Relaxed surfaces of Zn2Ti2InTaO10 (Pbcm)

Miller indices refer to the conventional cell with roughly a = 10.0 Å, b = 10.3 Å, c = 7.6 Å. A slab's termination, or an adsorbate's site, needn't be the most stable one. Unless it was free, the lattice is the bulk crystal's, which may come from another functional.

A (102) slab (12 In, 120 O, 12 Ta, 24 Ti and 24 Zn atoms), relaxed in r2SCAN with the first 64 atoms held:
192
Lattice="10.2991 0 0 0 21.4903 0 0 0 24.3182" pbc="T T F"
O 5.747 1.713 11.004
O 9.59 1.671 11.02
O 5.859 12.416 11.02
O 9.701 12.458 11.004
O 9.727 6.827 11.052
O 5.721 6.86 11.14
O 5.721 17.572 11.052
O 9.727 17.605 11.14
O 2.681 0.878 11.32
O 2.469 11.623 11.32
O 2.575 6.009 11.411
O 2.575 16.754 11.411
Zn 7.863 0.443 11.485
Zn 7.724 5.678 11.536
Zn 7.586 11.188 11.485
Zn 7.724 16.423 11.536
Ta 4.549 0.025 11.643
Ta 0.6 10.77 11.643
Ti 4.407 5.248 11.691
Ti 0.743 5.254 11.705
In 4.363 10.684 11.675
Ti 0.743 15.993 11.691
Ti 4.407 15.999 11.705
In 0.787 21.429 11.675
O 9.101 10.039 11.919
O 6.348 20.784 11.919
O 6.276 4.429 11.952
O 6.333 9.705 12.045
O 9.173 15.174 11.952
O 9.116 20.451 12.045
O 9.173 4.466 12.051
O 6.276 15.211 12.051
O 1.126 3.596 12.267
O 1.183 9.102 12.273
O 4.023 14.341 12.267
O 3.966 19.847 12.273
O 4.023 3.634 12.366
O 3.951 8.768 12.399
O 1.126 14.379 12.366
O 1.199 19.514 12.399
Ti 5.892 2.814 12.628
Ti 9.556 2.809 12.613
In 9.512 8.124 12.643
Ti 5.892 13.554 12.613
Ti 9.556 13.559 12.628
In 5.936 18.869 12.643
Ta 5.75 8.037 12.676
Ta 9.699 18.783 12.676
Zn 2.575 2.384 12.782
Zn 2.436 7.62 12.834
Zn 2.575 13.129 12.782
Zn 2.713 18.365 12.834
O 7.724 2.053 12.907
O 7.724 12.798 12.907
O 7.618 7.184 12.998
O 7.83 17.929 12.998
O 4.578 1.202 13.178
O 0.572 11.947 13.178
O 0.572 1.235 13.266
O 4.552 6.349 13.314
O 0.709 6.392 13.298
O 4.578 11.981 13.266
O 0.598 17.094 13.314
O 4.44 17.137 13.298
O 2.751 9.752 7.266
O 2.398 20.498 7.266
O 5.879 0.078 7.574
O 9.907 0.396 7.576
O 5.752 5.236 7.563
O 9.991 5.474 7.561
O 9.569 10.823 7.574
O 5.542 11.141 7.576
O 9.697 15.981 7.563
O 5.458 16.219 7.561
O 2.593 4.403 7.75
O 2.557 15.148 7.75
O 6.306 8.731 8.014
In 0.803 9.419 7.989
O 9.142 19.476 8.014
In 4.347 20.164 7.989
Zn 7.566 4.335 8.137
Ta 4.446 9.586 8.068
Zn 7.886 9.831 8.105
Zn 7.883 15.08 8.137
Ta 0.704 20.332 8.068
Zn 7.562 20.576 8.105
O 9.096 3.146 8.213
Ti 0.859 4.083 8.233
O 6.353 13.891 8.213
Ti 4.29 14.829 8.233
Ti 4.447 4.041 8.259
O 9.119 8.255 8.32
Ti 0.703 14.786 8.259
O 6.33 19 8.32
O 6.243 2.972 8.387
O 9.205 13.717 8.387
O 4.045 2.207 8.624
O 1.105 12.952 8.624
O 4.113 7.761 8.748
O 1.037 18.506 8.748
O 1.032 2.37 8.916
In 5.998 6.844 8.922
O 1.203 7.559 8.886
O 4.118 13.115 8.916
In 9.451 17.589 8.922
O 3.946 18.304 8.886
Ti 5.808 1.349 8.999
Ti 9.507 1.585 8.957
Ta 9.743 6.657 9.037
Ti 9.641 12.094 8.999
Ti 5.942 12.33 8.957
Ta 5.705 17.403 9.037
O 7.759 0.689 9.378
O 7.858 5.874 9.416
O 7.689 11.434 9.378
O 7.591 16.619 9.416
Zn 2.565 1.377 9.452
Zn 2.584 12.122 9.452
Zn 2.764 6.694 9.556
O 4.137 10.458 9.646
Zn 2.386 17.439 9.556
O 1.012 21.203 9.646
O 0.705 10.607 9.717
O 4.444 21.352 9.717
O 0.71 5.043 9.794
O 4.329 4.978 9.798
O 0.821 15.723 9.798
O 4.439 15.788 9.794
O 9.589 3.02 14.524
O 5.97 3.085 14.52
O 5.86 13.765 14.524
O 9.478 13.83 14.52
O 5.855 8.201 14.601
O 9.594 18.946 14.601
O 9.287 8.35 14.672
O 6.162 19.095 14.672
Zn 7.535 1.368 14.762
Zn 7.913 12.113 14.762
O 2.441 2.188 14.902
Zn 7.734 6.686 14.867
O 2.54 7.373 14.94
O 2.708 12.934 14.902
Zn 7.715 17.431 14.867
O 2.61 18.118 14.94
Ta 0.556 1.405 15.281
Ti 4.491 6.714 15.319
Ta 4.594 12.15 15.281
Ti 0.658 17.459 15.319
O 9.096 0.503 15.432
In 4.301 1.218 15.396
O 9.267 5.692 15.402
Ti 0.792 6.478 15.361
O 6.353 11.249 15.432
In 0.848 11.963 15.396
O 6.182 16.437 15.402
Ti 4.358 17.223 15.361
O 6.186 0.302 15.57
O 9.262 11.047 15.57
O 6.254 5.855 15.694
O 9.194 16.6 15.694
O 4.056 5.091 15.931
O 1.094 15.836 15.931
O 3.969 10.553 15.998
O 1.18 21.298 15.998
Ti 5.852 4.022 16.059
Ti 9.44 3.979 16.085
O 1.203 4.917 16.105
Ti 6.009 14.724 16.085
Ti 9.596 14.767 16.059
O 3.946 15.662 16.105
Zn 2.733 3.728 16.181
Zn 2.737 8.976 16.213
Zn 2.416 14.473 16.181
Zn 2.413 19.721 16.213
Ta 9.595 9.221 16.25
In 5.952 9.388 16.329
O 1.157 10.076 16.305
Ta 5.853 19.966 16.25
In 9.496 20.133 16.329
O 3.993 20.822 16.305
O 7.706 3.66 16.568
O 7.742 14.405 16.568
O 0.392 7.666 16.742
O 4.42 7.984 16.745
O 4.757 18.411 16.742
O 0.73 18.729 16.745
O 0.308 2.588 16.757
O 4.547 2.827 16.756
O 4.841 13.333 16.757
O 0.602 13.572 16.756
O 7.901 9.055 17.052
O 7.548 19.8 17.052

A (120) slab (12 In, 120 O, 12 Ta, 24 Ti and 24 Zn atoms), relaxed in r2SCAN with the first 88 atoms held:
192
Lattice="7.5996 0 0 0 22.5865 0 0 0 29.1078" pbc="T T F"
Zn 5.7 14.004 12.033
O 0.053 5.687 12.086
O 3.747 5.687 12.086
O 0.047 9.534 12.149
O 3.753 9.534 12.149
O 5.7 22.305 12.202
O 5.7 3.11 12.274
In 5.7 10.211 12.254
Zn 1.9 13.878 12.28
O 1.9 0.029 12.378
Ta 1.9 10.043 12.378
O 1.9 3.014 12.463
Ti 3.808 7.419 12.542
Ti 7.592 7.419 12.542
O 0.053 17.773 12.492
O 3.747 17.773 12.492
O 1.9 7.891 12.621
O 0 14.834 12.614
O 3.8 14.834 12.614
O 5.7 7.88 12.741
O 1.9 11.896 12.672
Zn 0 3.856 12.775
Zn 3.8 3.856 12.775
O 5.7 12.221 12.821
O 3.847 20.306 13.166
O 7.552 20.306 13.166
Ta 5.7 20.789 13.446
In 5.7 1.353 13.502
Ta 1.9 1.35 13.71
In 1.9 20.786 13.654
O 0.047 1.834 13.99
O 3.753 1.834 13.99
O 1.9 9.919 14.335
O 1.9 14.259 14.415
Zn 0 18.283 14.381
Zn 3.8 18.283 14.381
O 0 7.305 14.542
O 3.8 7.305 14.542
O 5.7 10.243 14.484
O 5.7 14.248 14.535
Ti 0.008 14.72 14.614
Ti 3.792 14.72 14.614
O 3.853 4.366 14.664
O 7.547 4.366 14.664
O 5.7 19.126 14.693
Ta 5.7 12.096 14.778
O 5.7 22.11 14.778
Zn 5.7 8.261 14.877
In 1.9 11.929 14.902
O 1.9 19.029 14.882
O 3.847 12.606 15.007
O 7.552 12.606 15.007
O 1.9 22.421 14.954
Zn 1.9 8.135 15.123
O 3.853 16.452 15.07
O 7.547 16.452 15.07
O 1.9 2.41 15.599
O 5.7 2.319 15.677
Ti 0.008 5.748 15.803
Ti 3.792 5.748 15.803
Ti 3.808 2.75 15.936
Ti 7.592 2.75 15.936
O 5.7 6.088 16.14
O 1.9 6.179 16.062
Zn 5.7 0.363 16.616
O 0.053 14.633 16.669
O 3.747 14.633 16.669
O 0.047 18.479 16.732
O 3.753 18.479 16.732
O 5.7 8.664 16.785
In 5.7 19.156 16.837
Zn 1.9 0.237 16.863
O 5.7 12.056 16.857
O 1.9 8.974 16.961
O 1.9 11.959 17.046
Ta 1.9 18.989 16.961
O 0.053 4.132 17.075
O 3.747 4.132 17.075
Ti 3.808 16.364 17.125
Ti 7.592 16.364 17.125
O 0 1.193 17.197
O 3.8 1.193 17.197
O 1.9 16.836 17.204
O 5.7 16.826 17.324
O 1.9 20.841 17.255
Zn 0 12.801 17.358
Zn 3.8 12.801 17.358
O 5.7 21.166 17.404
O 0.128 0.609 7.23
O 3.672 0.609 7.23
O 0.012 19.445 7.505
O 3.788 19.445 7.505
O 5.7 13.209 7.59
In 5.7 1.119 7.699
Ta 1.9 1.047 7.848
O 1.9 13.692 7.811
O 5.7 16.868 7.78
O 1.9 2.928 7.915
Zn 1.9 4.917 7.913
Zn 5.7 5.07 7.87
O 1.9 16.745 8.036
O 1.9 21.54 8.005
O 5.7 21.597 7.95
O 0.006 5.553 8.111
O 3.794 5.553 8.111
Zn 3.844 17.551 8.07
Zn 7.556 17.551 8.07
Ti 0.001 21.02 8.081
Ti 3.798 21.02 8.081
O 5.7 3.133 8.167
In 5.7 15.009 8.641
O 3.883 11.161 8.673
O 7.516 11.161 8.673
Ta 5.7 11.896 8.899
In 1.9 11.93 9.029
Ta 1.9 15.059 9.041
O 3.808 15.36 9.491
O 7.592 15.36 9.491
O 1.9 0.957 9.726
O 5.7 1.204 9.886
Zn 3.804 9.487 9.885
Zn 7.595 9.487 9.885
O 5.7 5.222 9.992
O 1.9 5.265 9.965
Ti 0.018 5.788 10.031
Ti 3.782 5.788 10.031
O 3.835 20.986 9.966
O 7.564 20.986 9.966
O 5.7 10.069 10.148
O 3.855 17.98 10.053
O 7.544 17.98 10.053
Ta 5.7 3.061 10.204
In 1.9 2.993 10.341
O 1.9 10.095 10.295
O 5.7 13.115 10.25
O 3.855 3.546 10.413
O 7.544 3.546 10.413
O 3.823 7.539 10.353
O 7.576 7.539 10.353
O 1.9 13.499 10.387
Zn 5.7 21.797 10.351
Zn 1.9 21.695 10.59
O 1.9 16.06 11.036
O 5.7 15.991 11.201
Ti 3.819 16.3 11.28
Ti 7.58 16.3 11.28
Ti 0.007 19.235 11.28
Ti 3.793 19.235 11.28
O 1.9 19.823 11.45
O 5.7 19.726 11.561
O 3.829 6.701 17.686
O 7.571 6.701 17.686
Ta 5.7 7.051 18.116
In 5.7 10.187 18.156
In 1.9 7.052 18.359
Ta 1.9 10.19 18.379
O 0.047 10.89 18.666
O 3.752 10.89 18.666
O 1.9 18.922 19.01
O 1.9 0.47 19.112
Ti 3.808 1.104 19.097
Ti 7.592 1.104 19.097
Zn 0.036 4.627 19.05
Zn 3.764 4.627 19.05
O 5.7 5.343 19.137
O 0.018 16.421 19.085
O 3.782 16.421 19.085
O 5.7 0.558 19.16
O 3.853 13.547 19.213
O 7.547 13.547 19.213
O 5.7 19.162 19.232
O 1.9 5.223 19.344
Ta 5.7 21.041 19.308
O 5.7 8.417 19.355
Zn 5.7 17.086 19.407
Zn 1.9 17.015 19.5
In 1.9 20.947 19.456
O 1.9 8.792 19.567
O 0.005 2.66 19.67
O 3.795 2.66 19.67
O 3.928 21.471 19.926
O 7.471 21.471 19.926
O 1.9 11.602 20.335
O 5.7 11.611 20.416
Ti 3.823 12.058 20.354
Ti 7.576 12.058 20.354
Ti 3.814 14.841 20.506
Ti 7.585 14.841 20.506
O 1.9 15.421 20.72
O 5.7 15.472 20.701
O 0.005 13.425 21.62
O 3.795 13.425 21.62

A (001) slab (8 In, 80 O, 8 Ta, 16 Ti and 16 Zn atoms), relaxed in r2SCAN with the first 64 atoms held:
128
Lattice="10.0509 0 0 0 10.2991 0 0 0 28.2522" pbc="T T F"
Ta 3.565 0.6 11.25
O 8.246 0.709 11.25
O 5.348 1.183 11.25
Zn 6.933 2.436 11.25
O 2.653 2.469 11.25
O 5.705 3.951 11.25
In 3.657 4.363 11.25
O 8.291 4.552 11.25
Ta 6.486 5.75 11.25
O 1.805 5.859 11.25
O 4.703 6.333 11.25
Zn 3.118 7.586 11.25
O 7.398 7.618 11.25
O 4.346 9.101 11.25
In 6.394 9.512 11.25
O 1.76 9.701 11.25
O 3.007 0.572 13.103
Ti 8.747 0.743 13.142
Zn 1.761 2.575 13.15
O 7.936 2.575 13.15
O 0.445 4.023 13.097
O 7.044 5.721 13.103
Ti 1.304 5.892 13.142
O 2.114 7.724 13.15
Zn 8.29 7.724 13.15
O 9.606 9.173 13.097
O 0.445 1.126 13.203
Ti 8.747 4.407 13.158
O 3.007 4.578 13.197
O 9.606 6.276 13.203
Ti 1.304 9.556 13.158
O 7.044 9.727 13.197
O 8.291 0.598 15.05
In 3.657 0.787 15.05
O 5.705 1.199 15.05
O 2.653 2.681 15.05
Zn 6.933 2.713 15.05
O 5.348 3.966 15.05
O 8.246 4.44 15.05
Ta 3.565 4.549 15.05
O 1.76 5.747 15.05
In 6.394 5.936 15.05
O 4.346 6.348 15.05
O 7.398 7.83 15.05
Zn 3.118 7.863 15.05
O 4.703 9.116 15.05
O 1.805 9.59 15.05
Ta 6.486 9.699 15.05
O 0.445 1.126 16.897
Zn 1.761 2.575 16.95
O 7.936 2.575 16.95
Ti 8.747 4.407 16.942
O 3.007 4.578 16.902
O 9.606 6.276 16.897
O 2.114 7.724 16.95
Zn 8.29 7.724 16.95
Ti 1.304 9.556 16.942
O 7.044 9.727 16.902
O 3.007 0.572 16.997
Ti 8.747 0.743 16.957
O 0.445 4.023 17.002
O 7.044 5.721 16.997
Ti 1.304 5.892 16.957
O 9.606 9.173 17.002
O 2.943 2.743 6.947
O 7.108 7.893 6.947
O 5.746 1.174 7.101
O 4.305 6.323 7.101
In 3.643 0.795 7.363
O 5.33 4.085 7.405
In 6.408 5.944 7.363
O 4.721 9.235 7.405
O 8.197 0.499 7.49
O 7.999 4.417 7.513
Ta 3.441 4.488 7.465
O 1.854 5.648 7.49
O 2.052 9.567 7.513
Ta 6.61 9.638 7.465
Zn 6.775 2.739 7.632
Zn 3.276 7.888 7.632
O 0.445 1.113 9.172
Ti 8.67 4.428 9.24
O 9.606 6.262 9.172
Ti 1.381 9.577 9.24
Ti 8.751 0.698 9.266
O 0.419 4.021 9.337
O 3.093 4.38 9.283
Ti 1.3 5.848 9.266
O 9.631 9.171 9.337
O 6.958 9.53 9.283
O 3.02 0.735 9.386
O 7.888 2.536 9.37
O 7.03 5.885 9.386
O 2.163 7.685 9.37
Zn 1.603 2.553 9.61
Zn 8.448 7.702 9.61
Zn 6.841 2.421 18.713
Zn 3.21 7.571 18.713
O 8.256 0.817 18.813
O 2.653 2.477 18.84
O 8.314 4.499 18.794
O 1.795 5.966 18.813
O 7.398 7.627 18.84
O 1.736 9.649 18.794
Ta 3.542 0.577 18.915
O 5.338 1.153 18.9
O 5.692 3.946 18.919
Ta 6.509 5.726 18.915
O 4.713 6.303 18.9
O 4.359 9.096 18.919
In 3.617 4.367 19.016
In 6.434 9.517 19.016
O 0.533 3.915 20.414
O 9.518 9.064 20.414
Zn 1.487 2.256 20.531
Zn 8.564 7.405 20.531
Ti 8.577 0.684 20.644
Ti 8.803 4.311 20.584
Ti 1.474 5.833 20.644
Ti 1.248 9.461 20.584
O 2.8 0.549 20.679
O 7.25 5.699 20.679
O 8.159 2.61 20.857
O 1.892 7.759 20.857
O 2.918 4.854 20.968
O 7.133 10.003 20.968
O 0.335 0.862 21.241
O 9.715 6.012 21.241

A (010) slab (4 In, 40 O, 4 Ta, 8 Ti and 8 Zn atoms), relaxed in r2SCAN with the first 22 atoms held:
64
Lattice="7.5996 0 0 0 10.0509 0 0 0 23.9613" pbc="T T F"
O 3.847 3.007 10.735
O 7.552 3.007 10.735
Ta 5.7 3.565 10.764
O 1.9 8.291 10.761
O 5.7 8.246 10.872
Ti 3.808 8.747 10.906
Ti 7.592 8.747 10.906
In 1.9 3.657 10.95
O 0.053 0.445 11.289
O 3.747 0.445 11.289
O 5.7 5.348 11.346
O 1.9 5.705 11.362
O 5.7 2.653 12.632
Zn 5.7 6.933 12.6
Zn 0 1.761 12.738
Zn 3.8 1.761 12.738
O 0 7.936 12.738
O 3.8 7.936 12.738
O 1.9 2.653 12.844
Zn 1.9 6.933 12.877
O 1.9 5.348 14.13
O 5.7 5.705 14.114
O 5.7 7.516 7.55
O 0.01 2.288 7.762
O 3.79 2.288 7.762
Zn 5.7 2.805 7.76
O 1.9 7.515 7.786
Zn 3.839 8.086 7.769
Zn 7.56 8.086 7.769
Zn 1.9 2.97 7.899
O 5.7 4.345 8.938
O 1.9 4.684 8.876
O 3.84 9.596 8.992
O 7.559 9.596 8.992
In 5.7 6.376 9.347
Ti 0.025 1.295 9.419
Ti 3.775 1.295 9.419
Ta 1.9 6.462 9.524
O 1.9 1.733 9.557
O 5.7 1.728 9.606
O 0.045 6.996 9.633
O 3.755 6.996 9.633
O 3.832 0.371 14.122
O 7.567 0.371 14.122
In 5.7 3.573 14.638
O 0.054 3 14.705
O 3.745 3 14.705
O 1.9 8.136 14.69
O 5.7 8.275 14.728
Ti 3.808 8.656 14.684
Ti 7.591 8.656 14.684
Ta 1.9 3.583 14.838
Ti 3.818 1.176 15.798
Ti 7.581 1.176 15.798
O 1.9 1.723 15.936
Ta 5.7 6.361 15.852
O 5.7 1.66 15.975
In 1.9 6.382 16.04
O 3.894 7.004 16.064
O 7.506 7.004 16.064
O 0.072 9.585 16.387
O 3.728 9.585 16.387
O 1.9 4.404 16.546
O 5.7 4.696 16.543
